Relaxed structures from a DFT study of Li on Zn's site next to N on O's site in InGaZnO4 (P2/m); Ga and Zn ordered in rows, on the O site with 2 Ga and 2 Zn at a mean 1.99 Å

They can include metastable forms, forms that only their symmetry keeps from distorting, and reference structures, such as a clean host or a free molecule. Many lattices were held, and may come from another functional. Learned potentials proposed many of the starting structures, and made any amorphous part.

A supercell with the defect (24 Ga, 24 In, 1 Li, 1 N, 95 O and 23 Zn atoms, charge +3, net moment 1 μB), relaxed in HSE06:
168
Lattice="-6.6269 -7.6318 8.5523 -6.6422 7.5823 -8.6074 -3.3892 -9.5682 -8.6349" pbc="T T T"
O -9.963 -1.924 -14.925
Ga -8.349 -2.915 -14.732
O -13.355 -5.785 -12.8
O -6.675 -5.747 -12.819
O -8.364 -2.922 -12.797
O -9.996 -0.055 -12.771
O -9.986 -5.769 -12.666
O -11.693 -2.888 -12.702
O -8.275 2.779 -12.665
In -11.672 -4.827 -11.694
In -8.352 -4.812 -11.681
In -10.007 -1.971 -11.681
In -6.691 -1.968 -11.7
In -8.318 0.87 -11.635
O -11.708 -6.756 -10.692
O -6.701 -3.871 -10.68
O -8.352 -1.043 -10.662
O -10.012 -3.866 -10.562
O -8.326 -6.729 -10.549
Ga -13.415 -9.58 -8.666
Zn -10.221 -9.522 -8.71
Zn -11.693 -6.711 -8.715
Zn -4.972 -6.617 -8.7
Zn -6.687 -3.84 -8.709
Zn -8.328 -1.009 -8.682
Zn -9.953 1.875 -8.666
Ga -6.432 -9.42 -8.632
Ga -8.35 -6.711 -8.623
Ga -10.02 -3.866 -8.619
Ga -11.648 -1.029 -8.594
Ga -5.037 -1.004 -8.588
Ga -6.671 1.831 -8.582
Ga -8.255 4.672 -8.585
O -13.396 -7.721 -8.435
O -6.668 -7.615 -8.37
O -8.391 -4.833 -8.404
O -10.042 -1.989 -8.399
O -6.675 3.712 -8.38
O -9.959 -7.644 -8.342
O -11.612 -4.796 -8.314
O -8.269 0.916 -8.272
O -4.986 -4.727 -8.235
O -6.621 -1.93 -8.24
O -6.924 -9.739 -6.759
O -9.885 -9.637 -6.576
O -13.372 -9.63 -6.479
O -15.019 -6.767 -6.491
O -8.384 -6.776 -6.499
O -10.046 -3.884 -6.469
O -11.699 -1.013 -6.453
O -11.589 -6.712 -6.384
O -13.244 -3.831 -6.375
O -3.385 -3.842 -6.371
O -6.691 1.841 -6.413
O -8.299 4.712 -6.374
O -4.952 -6.644 -6.267
O -8.25 -0.97 -6.285
O -5.042 -1.012 -6.35
O -9.892 1.879 -6.28
O -4.895 4.774 -6.306
Ga -9.987 -7.687 -6.201
Ga -11.635 -4.818 -6.178
O -6.616 -3.818 -6.228
Zn -11.689 -10.574 -6.112
Zn -5.013 -10.525 -6.065
Zn -13.313 -7.691 -6.099
Zn -6.674 -7.643 -6.095
Ga -3.344 -7.629 -6.101
Zn -8.35 -4.814 -6.138
Ga -4.99 -4.761 -6.111
Zn -9.984 -1.947 -6.076
Ga -6.645 -1.933 -6.128
Ga -8.278 0.906 -6.111
Zn -4.982 0.937 -6.052
Zn -3.347 -1.914 -5.992
Zn -6.597 3.77 -6.018
Ga -8.387 -10.537 -5.914
O -10.002 -7.764 -4.273
O -11.662 -4.843 -4.237
O -13.329 -1.975 -4.214
O -8.275 0.901 -4.15
O -9.969 -13.365 -4.081
O -11.602 -10.533 -4.144
O -8.348 -10.508 -4.104
O -13.29 -7.686 -4.119
O -6.658 -7.7 -4.124
O -8.392 -4.866 -4.145
O -4.998 -4.733 -4.118
O -6.648 -1.953 -4.131
O -9.972 -1.945 -4.092
O -11.629 0.93 -4.094
O -4.956 0.968 -4.033
O -3.411 -1.961 -3.92
In -6.786 -3.918 -3.233
In -11.66 -12.435 -3.114
In -8.362 -6.765 -3.137
In -11.657 -6.745 -3.131
In -5.011 -6.71 -3.083
In -13.283 -3.889 -3.098
In -10.03 -3.877 -3.119
In -3.268 -3.903 -3.076
In -11.646 -1.003 -3.117
In -8.343 -0.996 -3.07
In -5.045 -0.923 -3.105
In -9.96 1.862 -3.082
In -3.314 1.929 -3.082
In -8.341 -12.453 -2.992
In -10.027 -9.583 -3.008
In -6.66 -9.553 -2.98
In -1.679 -0.983 -3.032
In -6.641 1.898 -3.029
O -11.7 -14.365 -2.12
O -6.691 -11.486 -2.051
O -8.365 -8.619 -2.063
O -10.019 -5.814 -2.126
O -11.669 -2.915 -2.1
O -8.357 -14.355 -1.953
O -11.674 -8.637 -1.975
O -13.29 -5.79 -1.972
O -6.69 -5.776 -1.997
O -3.372 -5.74 -2.049
O -8.368 -2.92 -1.991
O -6.639 -0.069 -1.995
O -9.989 -0.033 -1.969
O -10.016 -11.49 -1.946
O -5.004 -8.589 -1.937
O -1.69 -2.882 -1.92
O -5.369 -2.982 -1.797
O -3.418 -0.081 -1.799
N -5.83 -2.741 -0.586
Zn -9.988 -5.788 -0.15
Zn -6.677 -11.454 -0.061
Zn -8.34 -8.609 -0.076
Ga -6.635 -5.844 -0.083
O -6.643 -3.734 -0.084
Zn -11.634 -2.907 -0.117
Ga -8.444 -2.854 -0.067
Zn -13.204 -0.018 -0.11
Ga -8.363 -14.327 -0.006
Ga -10.004 -11.46 -0.001
O -8.407 -12.443 0.174
O -10.054 -9.588 0.18
O -11.685 -6.77 0.192
O -5.023 -6.722 0.183
O -8.441 -1.006 0.16
O -1.619 -1.003 0.241
O -9.971 -15.248 0.271
O -6.627 -9.506 0.293
O -8.263 -6.661 0.28
O -9.946 -3.858 0.267
O -11.57 -0.979 0.3
O -3.175 -3.812 0.385
Li -4.385 -2.575 0.568
O -6.688 -5.669 2.032
O -8.284 -2.946 2.033
O -8.27 -8.55 2.277
O -9.89 -5.71 2.261
O -4.886 -2.778 2.285
Ga -8.279 -6.658 2.427
Ga -9.92 -3.835 2.428
Zn -8.301 -12.417 2.509
Ga -6.648 -9.534 2.451
Zn -4.989 -6.655 2.528
Ga -3.232 -3.832 2.518
Zn -6.594 -3.793 2.613
O -8.312 -6.706 4.401
In -6.629 -5.732 5.545
O -6.683 -7.652 6.521
